Relaxed structures: Ia-3 Tm2O3(110) on P-3m1 La2O3(0001)

2 cells of Tm2O3(110) on 11 of La2O3(0001), with [001] along [5-4-10]; the film is strained by +1.5% and −4.8% in the plane and +1.7% along its normal. The learned potential PET-MAD placed the film on the substrate, for up to three pairs of terminations. DFT then relaxed up to 6 Å on each side of the interface, with the rest of the substrate held and the rest of the film rigid, and the same atoms of each slab alone.

The strained slab of Ia-3 Tm2O3(110) alone (120 O and 80 Tm atoms), relaxed in r2SCAN+rVV10:
200
Lattice="-1.9621 10.1951 0 -13.7343 -3.3984 0 0 0 30.72" pbc="T T F"
O -11.505 -1.479 6.814
O -8.291 -0.492 6.752
O -5.619 5.317 6.814
O -2.405 6.305 6.752
Tm -13.363 -0.446 6.912
O -5.028 0.841 6.938
O -1.701 3.381 6.904
O -12.876 4.239 6.938
Tm -7.477 6.351 6.912
O -9.549 6.779 6.904
Tm -10.194 0.325 7.146
Tm -4.308 7.122 7.146
Tm -3.36 2.061 7.175
Tm -11.208 5.46 7.175
Tm -7.064 1.114 7.364
O -12.248 1.193 7.411
O -9.025 2.147 7.403
Tm -14.912 4.512 7.364
O -6.361 7.99 7.411
O -3.139 8.944 7.403
Tm -8.127 -1.851 8.434
Tm -2.241 4.945 8.434
O -13.577 -1.448 8.742
O -2.863 0.779 8.719
O -3.822 3.341 8.739
O -10.711 4.177 8.719
O -7.691 5.349 8.742
O -11.67 6.74 8.74
Tm -4.588 -0.577 8.791
Tm -12.437 2.821 8.79
Tm -11.489 -2.261 8.859
Tm -5.603 4.536 8.858
O -9.907 -0.64 9.025
O -6.719 -0.245 9.028
O -6.678 2.625 9.02
O -14.568 3.153 9.028
O -14.526 6.023 9.02
O -4.021 6.157 9.025
Tm -0.9 -0.013 9.137
Tm -8.748 3.385 9.137
O -12.248 1.252 10.388
O -6.362 8.049 10.388
Tm -3.151 2.188 10.516
O -1.783 4.035 10.495
Tm -10.999 5.586 10.516
O -9.631 7.433 10.495
O -8.881 1.796 10.632
O -2.995 8.593 10.632
Tm -13.639 -0.454 10.747
Tm -6.767 1.214 10.742
Tm -14.616 4.612 10.742
Tm -7.753 6.343 10.747
O -4.658 0.641 10.831
O -12.507 4.039 10.831
O -11.763 -1.567 10.957
Tm -10.382 0.263 10.985
O -5.876 5.23 10.957
Tm -4.495 7.059 10.985
O -1.302 1.228 11.063
O -9.15 4.626 11.063
Tm -4.78 -0.986 12.323
Tm -12.629 2.412 12.323
O -6.833 2.696 12.397
O -14.681 6.094 12.397
O -6.887 -0.175 12.485
O -3.629 3.044 12.458
O -14.736 3.223 12.485
O -11.477 6.443 12.458
Tm -8.984 3.047 12.567
Tm -2.05 4.679 12.622
Tm -9.899 8.078 12.622
Tm -3.098 9.844 12.567
O -9.69 -0.905 12.717
O -10.673 1.681 12.731
O -3.803 5.892 12.717
O -4.787 8.477 12.731
O -13.672 0.492 12.774
O -7.786 7.289 12.774
Tm -11.286 -2.522 12.868
Tm -5.399 4.275 12.868
O -1.342 1.182 14.122
O -9.19 4.58 14.122
O -4.535 0.217 14.174
Tm -6.546 1.263 14.157
O -12.384 3.615 14.174
Tm -14.395 4.662 14.157
O -11.827 -1.108 14.437
O -5.94 5.689 14.437
Tm -10.193 0.382 14.455
O -8.557 1.871 14.474
Tm -3.324 2.081 14.455
Tm -11.173 5.479 14.455
Tm -4.307 7.179 14.455
O -2.671 8.668 14.474
O -2.115 3.945 14.735
O -9.963 7.344 14.735
Tm -13.838 -0.5 14.753
O -5.306 2.98 14.787
Tm -7.952 6.297 14.753
O -13.154 6.379 14.787
Tm -1.25 -0.113 16.041
Tm -9.098 3.285 16.041
O -6.713 0.271 16.136
O -14.562 3.669 16.136
O -9.714 -0.917 16.179
O -10.696 1.671 16.193
O -3.827 5.88 16.179
O -4.81 8.468 16.193
Tm -11.401 -2.285 16.342
Tm -4.6 -0.516 16.288
Tm -12.448 2.883 16.288
Tm -5.515 4.511 16.342
O -13.498 0.939 16.427
O -7.611 7.736 16.427
O -13.55 -1.934 16.513
O -3.021 1.119 16.452
O -10.869 4.517 16.452
O -7.664 4.863 16.513
Tm -7.757 -1.649 16.586
Tm -1.871 5.148 16.586
Tm -10.044 0.508 17.927
O -5.358 2.928 17.855
O -13.206 6.327 17.855
Tm -4.158 7.304 17.927
O -8.643 2.341 17.972
O -2.757 9.138 17.972
O -2.004 3.519 18.061
O -9.852 6.917 18.061
Tm -13.625 -0.47 18.181
Tm -6.761 1.232 18.18
Tm -14.609 4.63 18.18
Tm -7.739 6.327 18.181
O -11.511 -1.058 18.301
O -5.625 5.739 18.301
O -4.878 0.121 18.39
Tm -3.477 1.955 18.434
O -12.726 3.52 18.39
Tm -11.325 5.354 18.434
O -8.162 -0.466 18.506
O -2.276 6.331 18.506
Tm -11.636 -2.7 19.845
Tm -5.75 4.097 19.845
O -13.705 1.004 19.898
O -7.819 7.801 19.898
O -13.741 -1.874 19.973
O -10.504 1.342 19.976
O -7.854 4.922 19.973
O -4.618 8.139 19.976
Tm -8.915 2.976 20.132
Tm -2.123 4.773 20.102
Tm -9.971 8.172 20.102
Tm -3.029 9.773 20.132
O -2.838 0.814 20.265
O -6.81 2.151 20.328
O -3.787 3.366 20.284
O -10.686 4.212 20.265
O -14.658 5.549 20.328
O -11.635 6.765 20.284
Tm -4.424 -0.785 20.375
Tm -12.272 2.613 20.375
O -11.435 -1.494 21.738
O -8.221 -0.487 21.734
Tm -13.453 -0.446 21.694
O -5.549 5.303 21.738
O -2.335 6.31 21.734
Tm -7.567 6.351 21.694
Tm -10.214 0.407 22.042
Tm -4.327 7.204 22.042
O -4.948 0.58 22.075
O -1.7 3.64 22.054
O -12.796 3.978 22.075
O -9.549 7.038 22.054
Tm -3.309 2.115 22.182
Tm -11.157 5.513 22.182
O -8.996 2.336 22.328
O -3.11 9.133 22.328
O -12.215 1.285 22.359
O -6.328 8.081 22.359
Tm -6.962 1.251 22.482
Tm -14.81 4.649 22.482
Tm -8.222 -1.711 23.626
Tm -2.336 5.086 23.626
O -13.639 -1.434 23.681
O -3.835 3.491 23.743
O -7.753 5.362 23.681
O -11.683 6.889 23.743
Tm -11.482 -2.158 23.852
Tm -4.591 -0.619 23.858
Tm -12.44 2.78 23.858
Tm -5.596 4.639 23.852
O -10.024 -0.481 24.047
O -2.939 0.69 24.016
O -10.787 4.088 24.016
O -4.137 6.316 24.047
Tm -0.878 0.167 24.116
O -6.749 2.737 24.06
Tm -8.726 3.565 24.116
O -14.597 6.135 24.06
O -6.631 -0.364 24.185
O -14.479 3.034 24.185
